Relaxed structures from a DFT study of a free-standing (110) film of 4 cation layers cut from non-polar orthorhombic (Pbcn) Hf0.5Zr0.5O2; indexed on a 5.0 × 5.7 × 5.2 Å cell, Hf and Zr in alternate planes, bare

They can include metastable forms, forms that only their symmetry keeps from distorting, and reference structures, such as a clean host or a free molecule. Many lattices were held, and may come from another functional. Learned potentials proposed many of the starting structures, and made any amorphous part.

A film (8 Hf, 32 O and 8 Zr atoms), relaxed in r2SCAN+rVV10:
48
Lattice="5.2071 0 0 -0.0573 7.5441 0 0 0 27.5" pbc="T T F"
O 0.004 0.765 7.012
O 2.102 4.704 6.986
O 2.727 0.048 7.593
O 4.612 3.789 7.554
Zr 3.599 5.766 7.606
Hf 3.792 1.928 7.665
O 1.979 2.335 8.588
Hf 1.071 0.397 8.729
Zr 1.1 4.18 8.699
O 0.163 6.102 8.683
O 4.605 1.543 9.422
O 2.796 5.31 9.403
O 1.961 0.377 10.638
O 0.185 4.131 10.639
Hf 3.715 5.174 11.233
Zr 3.645 1.414 11.27
O 2.777 3.25 11.419
O 4.533 7.011 11.426
O 2.002 5.585 12.341
O 0.171 1.819 12.364
Hf 1.064 3.629 12.513
Zr 1.031 7.367 12.559
O 2.761 0.926 13.144
O 4.61 4.714 13.111
O 1.972 3.586 14.356
O 0.065 7.34 14.389
Zr 3.645 4.689 14.942
Hf 3.668 0.883 14.988
O 4.562 2.692 15.137
O 2.673 6.471 15.158
O 1.955 1.262 16.08
O 0.142 5.044 16.075
Zr 1.089 3.098 16.23
Hf 0.961 6.882 16.267
O 4.548 0.379 16.861
O 2.772 4.135 16.862
O 0.129 2.966 18.079
O 1.883 6.747 18.096
Zr 3.638 0.333 18.8
Hf 3.664 4.114 18.772
O 4.516 5.952 18.819
O 2.755 2.175 18.911
Hf 0.943 2.583 19.836
O 0.124 0.721 19.946
O 2.006 4.463 19.908
Zr 1.082 6.292 19.892
O 4.726 3.739 20.489
O 2.579 7.352 20.514
